Relaxed structures from a DFT study of the basal 30° Shockley partial in SiC (P63mc)

They can include metastable forms and reference structures, such as a clean host or a free molecule. Learned potentials proposed many of the starting structures, and made any amorphous part.

A clean dipole's atoms and cell (224 C and 224 Si atoms), relaxed in r2SCAN:
448
Lattice="19.1785 -20.1684 -0.681 18.2296 20.1684 0.7312 0 0 6.1553" pbc="T T T"
Si 11.869 0.265 0.047
Si 20.817 -2.199 0.134
C 15.395 -0.33 0.088
C 17.27 -17.957 0.192
Si 20.835 -17.332 0.195
C 20.887 -15.442 0.249
C 20.897 -5.353 0.243
Si 19.105 -4.729 0.23
C 19.052 -2.834 0.159
C 24.432 -2.8 0.186
Si 15.492 -2.219 0.194
Si 26.208 -2.137 0.197
C 15.552 -15.434 0.286
Si 19.113 -14.809 0.26
C 19.141 -12.913 0.291
C 24.501 -12.926 0.314
Si 15.585 -12.288 0.325
Si 20.925 -12.29 0.292
C 15.593 -10.404 0.325
C 20.932 -10.398 0.303
Si 17.369 -9.772 0.302
Si 22.714 -9.762 0.324
C 17.362 -7.879 0.285
C 22.706 -7.861 0.318
Si 15.582 -7.261 0.299
Si 20.918 -7.244 0.284
C 15.562 -5.375 0.272
Si 13.782 -4.756 0.312
Si 24.473 -4.696 0.279
C 13.742 -2.863 0.276
Si 10.25 -2.318 0.337
C 13.806 -12.903 0.365
C 10.257 -10.391 0.428
C 26.288 -10.403 0.384
Si 12.037 -9.774 0.376
C 12.033 -7.892 0.357
Si 10.253 -7.286 0.418
Si 26.285 -7.211 0.392
C 10.249 -5.414 0.422
C 26.28 -5.299 0.359
Si 28.071 -9.768 0.451
C 28.067 -7.856 0.477
Si 8.479 -4.785 0.496
Si 29.895 -4.699 0.544
C 8.486 -2.906 0.535
C 31.673 -5.351 0.597
C 29.94 -2.801 0.604
Si 8.667 0.248 0.592
C 3.219 -2.845 0.666
Si 4.998 -2.222 0.65
Si 31.753 -2.192 0.69
C 5.073 -0.327 0.748
C 31.88 -0.297 0.837
Si 3.325 0.312 0.777
Si 35.421 0.321 0.837
Si 30.142 0.344 0.91
C 3.425 2.203 0.873
Si 7.05 2.787 0.938
C 8.847 2.115 0.989
C 30.202 2.242 1.026
Si 33.739 2.845 0.961
C 7.09 4.685 0.996
Si 5.303 5.338 0.964
Si 7.112 7.861 1.04
Si 28.48 2.971 1.142
Si 10.698 5.297 1.122
Si 32.017 5.375 1.07
C 10.69 7.212 1.124
C 28.491 4.827 1.164
Si 26.71 5.42 1.241
C 26.708 7.298 1.232
Si 12.473 7.853 1.206
Si 28.488 7.905 1.173
C 12.465 9.753 1.216
Si 24.926 10.399 1.228
C 24.929 12.28 1.223
Si 12.472 12.923 1.248
C 24.998 2.252 1.316
C 12.498 4.684 1.259
C 23.182 4.753 1.323
Si 16.078 5.349 1.328
Si 21.404 5.372 1.343
C 16.053 7.246 1.284
C 21.384 7.265 1.31
Si 17.828 7.876 1.305
Si 23.154 7.897 1.285
C 17.818 9.765 1.293
C 23.149 9.776 1.266
Si 14.249 10.389 1.262
Si 19.597 10.399 1.293
C 14.253 12.291 1.282
C 19.603 12.292 1.3
Si 17.827 12.915 1.308
Si 23.158 12.908 1.27
C 17.852 14.805 1.339
C 23.174 14.791 1.301
Si 16.081 15.438 1.339
Si 21.41 15.431 1.337
Si 25.073 0.353 1.437
C 14.341 2.189 1.423
C 19.706 2.216 1.429
Si 12.524 2.786 1.354
Si 17.918 2.837 1.428
Si 23.223 2.865 1.372
C 17.866 4.726 1.359
C 16.132 17.334 1.4
Si 17.922 17.964 1.417
C 23.342 -0.297 1.527
Si 19.807 0.321 1.535
C 18.002 19.859 1.495
C 18.059 -0.322 1.575
Si 14.453 0.298 1.601
C 19.931 -17.959 1.72
Si 18.166 -17.329 1.739
C 16.394 -2.846 1.733
C 21.73 -2.822 1.696
Si 18.15 -2.21 1.686
Si 23.501 -2.181 1.69
C 12.663 -0.352 1.695
C 18.215 -15.439 1.793
Si 16.446 -14.805 1.824
Si 21.792 -14.815 1.797
C 21.819 -12.916 1.828
Si 18.252 -12.29 1.835
C 18.26 -10.402 1.84
Si 20.039 -9.768 1.839
C 14.695 -7.881 1.847
C 20.031 -7.872 1.825
Si 18.248 -7.253 1.817
C 18.226 -5.365 1.781
C 23.582 -5.334 1.82
Si 16.441 -4.739 1.793
Si 21.782 -4.718 1.776
C 27.207 -2.721 1.816
Si 12.828 -2.234 1.808
C 16.471 -12.913 1.855
Si 12.924 -12.275 1.914
Si 23.606 -12.294 1.851
C 12.928 -10.398 1.907
C 23.61 -10.396 1.869
Si 14.702 -9.771 1.867
Si 25.394 -9.76 1.914
C 25.388 -7.848 1.92
Si 12.913 -7.266 1.884
Si 23.597 -7.23 1.861
C 12.894 -5.38 1.867
Si 11.114 -4.758 1.944
Si 27.191 -4.654 1.904
Si 9.364 -9.774 1.975
C 9.362 -7.899 1.962
Si 7.589 -7.276 2.022
Si 28.965 -7.224 2.034
C 7.598 -5.401 2.045
C 11.067 -2.832 1.951
C 28.975 -5.318 2.051
Si 5.838 -4.75 2.105
Si 7.665 -2.259 2.117
Si 29.052 -2.159 2.144
Si 32.581 -4.722 2.16
C 5.876 -2.856 2.163
C 32.632 -2.825 2.228
Si 2.347 -2.209 2.216
C 7.826 -0.367 2.195
Si 34.431 -2.201 2.266
C 2.419 -0.314 2.293
Si 0.667 0.319 2.316
Si 6.025 0.287 2.277
Si 27.635 0.55 2.348
C 34.521 -0.306 2.365
Si 32.762 0.329 2.402
C 6.125 2.175 2.445
Si 4.343 2.82 2.429
C 29.274 -0.293 2.455
C 32.845 2.219 2.496
C 4.394 4.713 2.487
Si 9.781 2.727 2.62
Si 31.092 2.861 2.566
C 9.791 4.646 2.626
C 31.125 4.75 2.615
Si 8.001 5.309 2.559
C 8.008 7.222 2.585
C 27.62 2.369 2.706
Si 29.37 5.419 2.695
C 29.377 7.296 2.704
Si 9.793 7.849 2.653
C 9.787 9.755 2.68
Si 11.569 10.392 2.746
Si 25.852 2.918 2.825
C 25.828 4.791 2.799
Si 13.396 5.329 2.8
Si 24.054 5.397 2.845
C 13.375 7.231 2.76
C 24.043 7.282 2.821
Si 15.154 7.866 2.811
Si 20.494 7.884 2.846
Si 25.818 7.903 2.778
C 15.144 9.759 2.807
C 20.486 9.77 2.83
C 25.815 9.777 2.759
Si 16.926 10.394 2.829
Si 22.262 10.402 2.81
C 11.569 12.3 2.772
C 16.932 12.291 2.842
C 22.267 12.29 2.811
Si 15.153 12.915 2.831
Si 20.495 12.915 2.839
C 11.607 2.136 2.896
C 22.356 2.23 2.931
C 15.191 4.713 2.868
C 20.527 4.736 2.894
Si 18.746 5.361 2.89
C 18.721 7.255 2.85
C 15.178 14.808 2.862
C 20.516 14.801 2.87
Si 18.749 15.436 2.888
C 18.795 17.33 2.945
C 26.054 -0.247 2.991
Si 22.446 0.335 3.047
C 17.038 2.206 2.976
Si 15.24 2.824 2.95
Si 20.577 2.848 2.953
C 15.404 -0.334 3.132
C 20.699 -0.311 3.094
Si 17.15 0.31 3.089
C 19.05 -2.834 3.24
Si 20.815 -2.199 3.214
C 17.27 -17.957 3.269
Si 20.836 -17.333 3.271
C 20.888 -15.442 3.326
Si 19.113 -14.809 3.337
C 15.563 -5.376 3.347
C 20.896 -5.354 3.322
Si 19.104 -4.729 3.309
C 13.743 -2.867 3.333
C 24.448 -2.787 3.262
Si 15.492 -2.223 3.259
Si 26.236 -2.117 3.281
Si 11.792 0.255 3.295
C 15.553 -15.434 3.363
C 13.807 -12.904 3.442
C 19.141 -12.914 3.369
C 24.499 -12.923 3.392
Si 15.585 -12.288 3.401
Si 20.925 -12.29 3.369
C 15.593 -10.404 3.4
C 20.932 -10.398 3.38
Si 17.369 -9.772 3.379
Si 22.714 -9.763 3.402
C 12.033 -7.892 3.434
C 17.362 -7.879 3.361
C 22.705 -7.862 3.396
Si 15.583 -7.261 3.376
Si 20.918 -7.244 3.363
C 26.283 -5.299 3.435
Si 13.783 -4.758 3.384
Si 24.479 -4.689 3.356
C 10.257 -10.389 3.506
C 26.288 -10.403 3.462
Si 12.037 -9.774 3.452
Si 28.071 -9.768 3.528
Si 10.253 -7.287 3.486
Si 26.285 -7.211 3.469
C 10.248 -5.416 3.492
C 28.067 -7.855 3.554
Si 8.476 -4.791 3.585
Si 29.893 -4.7 3.626
C 8.474 -2.917 3.646
Si 10.229 -2.316 3.598
C 31.672 -5.351 3.675
C 3.22 -2.844 3.737
C 29.936 -2.803 3.694
Si 4.999 -2.221 3.719
Si 31.748 -2.187 3.775
C 5.082 -0.327 3.792
Si 3.329 0.312 3.834
Si 8.594 0.262 3.841
C 31.86 -0.293 3.933
Si 35.423 0.321 3.915
C 3.427 2.202 3.948
Si 30.102 0.352 4.005
Si 7.036 2.803 4.023
Si 33.74 2.846 4.038
Si 5.299 5.343 4.043
C 8.812 2.139 4.085
C 30.205 2.24 4.11
C 7.082 4.695 4.075
Si 32.018 5.375 4.147
Si 7.111 7.861 4.118
C 10.218 -0.507 4.16
Si 28.475 2.928 4.229
C 28.486 4.803 4.245
Si 10.7 5.297 4.197
C 10.691 7.212 4.2
C 12.503 4.688 4.33
Si 26.712 5.415 4.319
C 26.71 7.295 4.31
Si 12.473 7.852 4.283
Si 28.487 7.907 4.251
C 12.465 9.753 4.294
C 23.15 9.777 4.343
Si 14.249 10.39 4.339
Si 24.927 10.4 4.305
C 24.929 12.282 4.3
Si 12.472 12.923 4.326
Si 23.159 12.909 4.345
C 24.998 2.262 4.39
Si 12.537 2.796 4.426
Si 23.224 2.866 4.447
C 17.864 4.725 4.437
C 23.182 4.754 4.4
Si 16.076 5.348 4.406
Si 21.405 5.373 4.42
C 16.052 7.245 4.362
C 21.384 7.265 4.387
Si 17.828 7.876 4.382
Si 23.154 7.897 4.362
C 17.818 9.765 4.37
Si 19.597 10.399 4.37
C 14.253 12.291 4.36
C 19.603 12.292 4.378
Si 17.827 12.915 4.386
C 17.853 14.804 4.417
C 23.174 14.792 4.373
Si 16.081 15.438 4.416
Si 21.41 15.431 4.412
Si 25.113 0.37 4.498
C 14.357 2.191 4.495
C 19.704 2.215 4.508
Si 17.915 2.835 4.506
C 16.133 17.333 4.477
Si 17.922 17.964 4.495
C 23.363 -0.289 4.587
Si 19.797 0.32 4.615
C 18.003 19.859 4.574
C 18.041 -0.32 4.656
Si 14.537 0.297 4.663
C 19.933 -17.96 4.797
Si 18.167 -17.33 4.817
C 16.383 -2.843 4.811
C 21.734 -2.82 4.77
Si 18.143 -2.209 4.765
Si 23.506 -2.174 4.762
C 12.848 -0.367 4.751
C 18.216 -15.44 4.871
Si 16.446 -14.805 4.902
Si 21.789 -14.811 4.876
C 16.47 -12.912 4.933
C 21.817 -12.914 4.907
Si 18.252 -12.29 4.912
Si 23.606 -12.294 4.929
C 18.259 -10.401 4.918
C 23.61 -10.396 4.947
Si 14.707 -9.777 4.945
Si 20.038 -9.768 4.916
C 14.706 -7.894 4.925
C 20.029 -7.872 4.903
Si 18.246 -7.253 4.895
Si 23.598 -7.23 4.937
C 12.928 -5.419 4.945
C 18.222 -5.364 4.859
C 23.583 -5.335 4.894
Si 16.436 -4.738 4.871
Si 21.784 -4.716 4.852
C 27.198 -2.731 4.898
Si 12.874 -2.261 4.882
Si 12.924 -12.274 4.991
C 12.929 -10.396 4.984
Si 25.394 -9.76 4.992
C 9.365 -7.891 5.041
C 25.388 -7.847 4.998
Si 12.93 -7.286 4.961
Si 11.154 -4.838 5.018
Si 27.188 -4.658 4.982
C 11.168 -3.008 5.02
Si 9.366 -9.771 5.053
Si 7.588 -7.278 5.101
Si 28.965 -7.226 5.112
C 7.59 -5.405 5.125
C 28.973 -5.322 5.13
Si 5.828 -4.756 5.183
Si 32.583 -4.724 5.237
C 5.843 -2.87 5.243
Si 7.602 -2.251 5.199
Si 29.022 -2.148 5.223
C 32.637 -2.828 5.303
Si 2.354 -2.209 5.293
Si 34.434 -2.201 5.343
C 7.614 -0.357 5.295
C 2.438 -0.313 5.369
C 34.527 -0.306 5.44
Si 0.675 0.317 5.393
Si 5.928 0.303 5.368
C 29.162 -0.262 5.516
Si 32.774 0.331 5.471
C 6.101 2.189 5.525
Si 4.333 2.832 5.51
C 32.849 2.221 5.573
Si 31.096 2.864 5.64
C 4.388 4.721 5.565
Si 8.003 5.31 5.636
Si 9.8 2.74 5.687
C 9.797 4.653 5.702
C 31.127 4.752 5.692
C 8.008 7.222 5.663
Si 9.793 7.849 5.73
C 27.591 2.373 5.779
Si 29.372 5.421 5.764
C 13.374 7.229 5.839
C 29.378 7.297 5.778
C 9.787 9.755 5.757
C 25.816 9.779 5.836
Si 11.569 10.392 5.823
C 11.569 12.3 5.85
C 10.244 -0.515 5.9
Si 25.837 2.929 5.9
C 15.19 4.713 5.949
C 25.822 4.798 5.878
Si 13.393 5.326 5.881
Si 24.051 5.401 5.923
C 18.722 7.255 5.928
C 24.042 7.285 5.899
Si 15.154 7.865 5.889
Si 20.494 7.884 5.924
Si 25.818 7.904 5.854
C 15.143 9.758 5.884
C 20.486 9.77 5.908
Si 16.925 10.394 5.907
Si 22.263 10.403 5.887
C 16.932 12.29 5.92
C 22.269 12.292 5.889
Si 15.153 12.915 5.908
Si 20.496 12.915 5.917
C 15.179 14.807 5.939
C 20.518 14.802 5.948
C 25.947 -0.285 6.047
C 11.638 2.154 5.956
C 22.36 2.23 6.008
Si 15.236 2.823 6.031
Si 20.579 2.847 6.03
C 20.529 4.736 5.971
Si 18.746 5.361 5.968
Si 18.75 15.436 5.965
C 18.798 17.331 6.023
Si 22.457 0.335 6.114
Si 27.59 0.554 6.142
C 17.035 2.206 6.058
C 20.707 -0.311 6.166
Si 17.146 0.311 6.187

A clean dipole's atoms and cell (224 C and 224 Si atoms), relaxed in r2SCAN:
448
Lattice="19.1099 -20.1686 -0.8074 18.2969 20.1686 0.8584 0 0 6.1553" pbc="T T T"
C 19.377 -0.312 0.034
Si 10.555 0.26 0.043
Si 15.822 0.309 0.047
Si 17.684 -17.318 0.11
C 15.93 -2.848 0.143
C 21.247 -2.841 0.126
Si 19.457 -2.208 0.111
Si 24.812 -2.193 0.142
C 14.067 -0.328 0.091
C 17.735 -15.424 0.172
C 23.07 -15.45 0.211
Si 15.971 -14.789 0.2
Si 21.296 -14.816 0.187
C 15.991 -12.904 0.236
C 21.326 -12.926 0.225
Si 19.55 -12.288 0.221
C 19.558 -10.394 0.232
Si 21.339 -9.774 0.239
C 15.995 -7.88 0.236
C 21.329 -7.884 0.233
Si 17.768 -7.25 0.218
C 12.444 -5.387 0.236
C 17.746 -5.357 0.183
C 23.079 -5.353 0.227
Si 15.967 -4.736 0.189
Si 21.291 -4.731 0.187
C 10.674 -2.92 0.24
C 26.627 -2.812 0.222
Si 14.15 -2.223 0.163
Si 14.221 -12.263 0.273
Si 24.908 -12.31 0.277
C 14.225 -10.379 0.283
C 24.914 -10.405 0.281
Si 10.669 -9.771 0.345
Si 16.001 -9.764 0.25
Si 26.696 -9.772 0.335
C 10.67 -7.897 0.327
C 26.69 -7.869 0.34
Si 12.446 -7.268 0.274
Si 23.107 -7.251 0.257
Si 10.672 -4.789 0.28
Si 26.655 -4.703 0.31
Si 8.919 -2.319 0.288
Si 7.114 -7.285 0.413
Si 28.471 -7.216 0.43
C 7.126 -5.408 0.414
C 28.458 -5.299 0.468
Si 5.368 -4.761 0.488
Si 32.07 -4.686 0.58
C 5.407 -2.875 0.552
Si 3.658 -2.228 0.623
Si 30.326 -2.118 0.635
Si 7.355 0.251 0.587
C 32.112 -2.789 0.654
C 3.744 -0.339 0.747
C 35.857 -0.313 0.828
Si 1.999 0.306 0.787
C 30.505 -0.248 0.925
Si 34.112 0.334 0.872
C 2.111 2.201 0.9
Si 3.91 2.824 0.93
C 7.54 2.13 0.989
C 34.201 2.228 0.988
Si 30.708 2.923 1.09
C 30.733 4.802 1.114
Si 7.566 5.308 1.133
C 7.581 7.212 1.14
C 28.94 2.363 1.209
Si 28.961 5.421 1.187
C 28.965 7.293 1.201
C 11.157 9.769 1.238
Si 9.365 2.729 1.266
Si 25.465 2.861 1.349
C 9.354 4.654 1.266
C 25.433 4.755 1.296
Si 23.655 5.367 1.344
C 12.947 7.233 1.314
C 23.635 7.253 1.324
Si 11.157 7.856 1.252
Si 27.185 7.9 1.257
C 16.513 9.777 1.345
C 21.851 9.769 1.345
C 27.187 9.78 1.256
Si 12.939 10.407 1.297
Si 23.627 10.39 1.317
C 12.938 12.311 1.319
C 23.631 12.269 1.316
C 13.024 2.173 1.44
C 23.714 2.213 1.422
C 14.755 4.722 1.394
C 20.113 4.734 1.394
Si 12.959 5.335 1.354
Si 18.328 5.358 1.399
C 18.303 7.247 1.368
Si 16.519 7.879 1.355
Si 21.857 7.878 1.35
Si 18.294 10.399 1.358
C 18.299 12.288 1.371
Si 14.728 12.936 1.361
Si 20.084 12.914 1.364
C 14.743 14.838 1.41
C 20.109 14.808 1.395
Si 18.339 15.44 1.426
C 27.285 -0.298 1.462
Si 23.797 0.323 1.517
C 18.398 2.204 1.475
Si 14.807 2.823 1.452
Si 20.163 2.839 1.451
C 18.396 17.329 1.496
Si 16.633 17.967 1.519
C 18.554 -17.956 1.635
Si 20.342 -17.33 1.64
C 16.731 -0.316 1.587
C 22.038 -0.31 1.557
Si 13.124 0.285 1.607
Si 18.484 0.315 1.561
Si 28.925 0.545 1.569
C 15.081 -15.407 1.738
C 20.397 -15.436 1.713
Si 18.628 -14.803 1.718
C 15.088 -5.362 1.738
C 20.408 -5.356 1.729
Si 18.626 -4.732 1.714
C 13.274 -2.86 1.72
C 18.585 -2.843 1.662
C 23.928 -2.832 1.69
Si 16.802 -2.211 1.663
Si 22.127 -2.205 1.654
C 11.322 -0.368 1.689
C 13.332 -12.882 1.817
C 18.655 -12.916 1.756
C 24.007 -12.939 1.801
Si 16.882 -12.278 1.774
Si 22.226 -12.299 1.773
C 16.889 -10.387 1.785
C 22.233 -10.4 1.781
Si 13.336 -9.764 1.828
Si 18.667 -9.769 1.771
Si 24.017 -9.777 1.812
C 13.333 -7.887 1.81
C 18.659 -7.881 1.761
C 24.007 -7.882 1.81
Si 15.104 -7.253 1.774
Si 20.434 -7.252 1.763
C 9.791 -5.395 1.842
C 25.762 -5.337 1.842
Si 13.311 -4.749 1.762
Si 23.968 -4.724 1.766
Si 11.485 -2.261 1.767
Si 27.511 -2.166 1.773
C 11.56 -10.38 1.876
C 27.591 -10.406 1.885
C 8.006 -7.91 1.933
Si 9.78 -7.278 1.871
Si 25.786 -7.239 1.861
Si 8.032 -4.761 1.92
C 8.076 -2.84 1.935
C 29.368 -7.857 1.978
Si 29.359 -4.652 2.04
C 31.152 -5.302 2.097
C 2.756 -2.854 2.149
C 29.357 -2.724 2.097
Si 6.319 -2.237 2.075
C 34.828 -2.827 2.228
Si 33.058 -2.182 2.23
C 6.485 -0.355 2.187
C 1.09 -0.325 2.3
Si 4.696 0.294 2.279
C 33.216 -0.297 2.391
Si 36.75 0.318 2.387
Si 31.485 0.352 2.478
C 4.807 2.184 2.458
Si 6.624 2.785 2.531
Si 33.335 2.868 2.546
C 31.56 2.252 2.6
C 6.651 4.688 2.636
Si 4.87 5.335 2.576
Si 31.62 5.412 2.646
C 28.071 4.832 2.744
Si 8.478 7.852 2.697
Si 29.854 7.91 2.729
Si 28.08 2.972 2.771
Si 10.257 5.299 2.815
Si 26.3 5.404 2.817
C 10.261 7.208 2.779
C 26.292 7.278 2.809
C 13.836 9.778 2.843
C 24.516 9.774 2.849
Si 10.261 10.404 2.766
Si 26.297 10.387 2.804
C 10.3 2.113 2.897
C 26.357 2.237 2.89
Si 12.099 2.791 2.947
C 12.058 4.696 2.89
C 17.441 4.733 2.944
C 22.776 4.738 2.897
Si 15.65 5.353 2.928
Si 20.996 5.359 2.922
C 15.628 7.246 2.892
C 20.972 7.247 2.896
Si 13.841 7.874 2.857
Si 19.191 7.878 2.904
Si 24.517 7.889 2.852
C 19.184 9.773 2.896
Si 15.619 10.404 2.88
Si 20.962 10.393 2.888
C 15.622 12.298 2.898
C 20.967 12.279 2.895
Si 17.411 12.922 2.916
Si 22.747 12.902 2.865
Si 12.041 12.953 2.853
C 22.766 14.79 2.883
Si 21.004 15.428 2.939
Si 26.417 0.339 3.007
C 15.725 2.199 3.008
C 21.059 2.206 2.999
Si 17.494 2.837 3
Si 22.819 2.844 2.956
C 17.435 14.819 2.957
Si 15.659 15.452 2.963
C 14.076 -0.329 3.135
C 19.378 -0.312 3.113
C 24.68 -0.302 3.082
Si 15.826 0.31 3.104
Si 21.138 0.316 3.086
Si 19.297 17.954 3.051
Si 17.682 -17.319 3.188
C 15.931 -2.848 3.216
C 21.248 -2.84 3.203
Si 14.152 -2.223 3.232
Si 19.457 -2.208 3.189
Si 24.806 -2.198 3.227
C 23.072 -15.45 3.286
C 17.734 -15.425 3.25
Si 15.97 -14.789 3.278
Si 21.297 -14.816 3.264
C 15.991 -12.904 3.314
C 21.327 -12.926 3.303
Si 19.55 -12.288 3.299
C 19.558 -10.394 3.31
Si 16.001 -9.764 3.328
Si 21.339 -9.774 3.317
C 15.995 -7.88 3.313
C 21.329 -7.883 3.31
Si 17.768 -7.25 3.295
Si 23.107 -7.251 3.335
C 12.442 -5.384 3.317
C 17.746 -5.357 3.26
C 23.079 -5.353 3.304
Si 15.967 -4.736 3.265
Si 21.292 -4.731 3.264
C 26.622 -2.81 3.312
Si 10.482 0.245 3.293
Si 14.221 -12.264 3.351
Si 24.907 -12.31 3.355
C 14.225 -10.38 3.36
C 24.913 -10.404 3.359
Si 10.669 -9.772 3.422
Si 26.696 -9.772 3.412
C 10.67 -7.898 3.402
C 26.69 -7.869 3.417
Si 12.445 -7.267 3.352
Si 10.669 -4.783 3.369
Si 26.653 -4.702 3.392
C 10.662 -2.91 3.35
Si 7.114 -7.283 3.472
Si 28.471 -7.216 3.507
C 7.127 -5.404 3.458
C 28.457 -5.299 3.546
Si 8.898 -2.323 3.546
Si 5.369 -4.758 3.552
C 5.408 -2.87 3.605
Si 32.076 -4.693 3.658
C 32.128 -2.803 3.731
Si 3.659 -2.224 3.688
Si 30.354 -2.137 3.719
C 3.753 -0.335 3.791
Si 2.004 0.307 3.844
Si 7.279 0.26 3.836
C 35.849 -0.313 3.911
Si 28.971 0.549 3.928
C 30.613 -0.285 4.024
Si 34.1 0.335 3.96
C 2.114 2.202 3.973
Si 3.914 2.823 4.005
C 8.903 -0.519 4.139
C 7.51 2.148 4.085
C 34.198 2.228 4.066
Si 30.722 2.933 4.171
C 30.738 4.809 4.19
Si 7.562 5.309 4.21
C 7.579 7.213 4.218
C 28.969 2.367 4.29
C 9.348 4.662 4.345
Si 28.963 5.424 4.27
C 28.965 7.294 4.281
Si 11.158 7.856 4.329
Si 27.185 7.9 4.336
C 11.157 9.769 4.316
C 27.187 9.78 4.336
Si 9.346 2.743 4.354
Si 25.461 2.863 4.429
C 25.431 4.756 4.373
Si 12.961 5.335 4.429
Si 23.654 5.368 4.422
C 12.948 7.233 4.389
C 18.303 7.247 4.446
C 23.635 7.253 4.402
Si 16.519 7.878 4.433
Si 21.857 7.879 4.428
C 16.512 9.777 4.422
C 21.851 9.77 4.423
Si 12.939 10.407 4.374
Si 18.294 10.398 4.436
Si 23.627 10.39 4.394
C 12.938 12.311 4.396
C 18.299 12.288 4.449
C 23.632 12.27 4.392
Si 14.73 12.934 4.439
Si 20.083 12.913 4.443
C 13.048 2.187 4.515
C 23.71 2.214 4.5
Si 14.817 2.834 4.527
Si 20.162 2.838 4.529
C 14.761 4.729 4.47
C 20.113 4.733 4.471
Si 18.328 5.357 4.477
C 14.747 14.834 4.487
C 20.109 14.807 4.476
Si 18.338 15.44 4.506
C 22.032 -0.311 4.638
C 27.399 -0.267 4.556
Si 18.476 0.314 4.639
Si 23.785 0.325 4.604
C 18.395 2.204 4.553
C 18.395 17.329 4.577
Si 16.63 17.967 4.599
C 18.556 -17.957 4.712
Si 20.344 -17.332 4.717
C 18.582 -2.842 4.74
Si 16.796 -2.211 4.741
Si 22.125 -2.206 4.733
C 11.535 -0.358 4.744
C 16.713 -0.315 4.666
Si 13.221 0.301 4.671
C 15.081 -15.407 4.817
C 20.398 -15.437 4.79
Si 18.629 -14.804 4.795
C 18.655 -12.916 4.834
Si 18.667 -9.769 4.849
C 18.659 -7.881 4.838
Si 20.434 -7.251 4.84
C 15.095 -5.366 4.815
C 20.408 -5.356 4.807
Si 13.321 -4.755 4.84
Si 18.625 -4.731 4.792
Si 23.966 -4.726 4.844
C 13.306 -2.873 4.796
C 23.923 -2.835 4.77
Si 11.546 -2.253 4.841
Si 27.54 -2.154 4.849
C 13.332 -12.881 4.896
C 24.005 -12.938 4.879
Si 16.882 -12.278 4.851
Si 22.225 -12.298 4.851
C 16.889 -10.387 4.863
C 22.233 -10.4 4.859
Si 13.337 -9.764 4.905
Si 24.016 -9.777 4.89
C 13.334 -7.887 4.887
C 24.006 -7.883 4.888
Si 9.782 -7.286 4.949
Si 15.107 -7.255 4.852
Si 25.785 -7.241 4.938
C 9.783 -5.412 4.92
C 25.76 -5.34 4.92
C 11.56 -10.377 4.954
C 27.591 -10.405 4.963
C 7.999 -7.899 5.01
Si 7.998 -4.841 5.003
C 7.984 -3.016 5.022
C 29.368 -7.857 5.056
Si 29.363 -4.656 5.116
C 31.154 -5.304 5.174
C 2.766 -2.85 5.225
C 29.367 -2.734 5.171
Si 6.276 -2.269 5.157
C 34.823 -2.824 5.308
Si 33.053 -2.174 5.313
C 6.301 -0.373 5.286
C 1.108 -0.323 5.374
Si 4.611 0.292 5.372
C 33.195 -0.289 5.486
Si 36.759 0.317 5.463
C 4.791 2.185 5.541
Si 31.446 0.369 5.573
Si 6.611 2.796 5.615
Si 33.334 2.869 5.627
C 31.56 2.26 5.681
C 6.646 4.694 5.719
Si 4.867 5.336 5.655
Si 31.62 5.412 5.726
Si 28.087 2.927 5.84
C 28.077 4.807 5.818
Si 8.479 7.852 5.775
Si 29.854 7.912 5.808
Si 10.261 10.404 5.843
C 8.93 -0.509 5.878
Si 10.26 5.3 5.892
Si 26.306 5.395 5.894
C 10.262 7.209 5.857
C 26.295 7.272 5.887
Si 13.84 7.872 5.935
Si 24.518 7.887 5.93
C 13.835 9.778 5.921
C 24.516 9.773 5.927
Si 26.294 10.392 5.881
Si 22.752 12.904 5.942
Si 12.042 12.952 5.931
C 10.335 2.136 5.956
C 26.355 2.236 5.961
Si 12.113 2.806 6.018
Si 22.819 2.845 6.034
C 12.065 4.704 5.966
C 17.44 4.732 6.022
C 22.776 4.739 5.975
Si 15.649 5.353 6.007
Si 20.996 5.36 6
C 15.628 7.245 5.972
C 20.971 7.247 5.974
Si 19.191 7.879 5.981
C 19.184 9.773 5.974
Si 15.619 10.404 5.958
Si 20.963 10.394 5.965
C 15.621 12.298 5.977
C 20.97 12.281 5.972
Si 17.41 12.923 5.994
C 17.433 14.819 6.036
C 22.777 14.796 5.96
Si 21.01 15.43 6.015
Si 15.657 15.454 6.042
C 24.7 -0.298 6.141
Si 26.458 0.347 6.067
C 15.723 2.199 6.088
C 21.06 2.206 6.077
Si 17.493 2.836 6.08
Si 19.304 17.955 6.128
Si 21.136 0.316 6.163
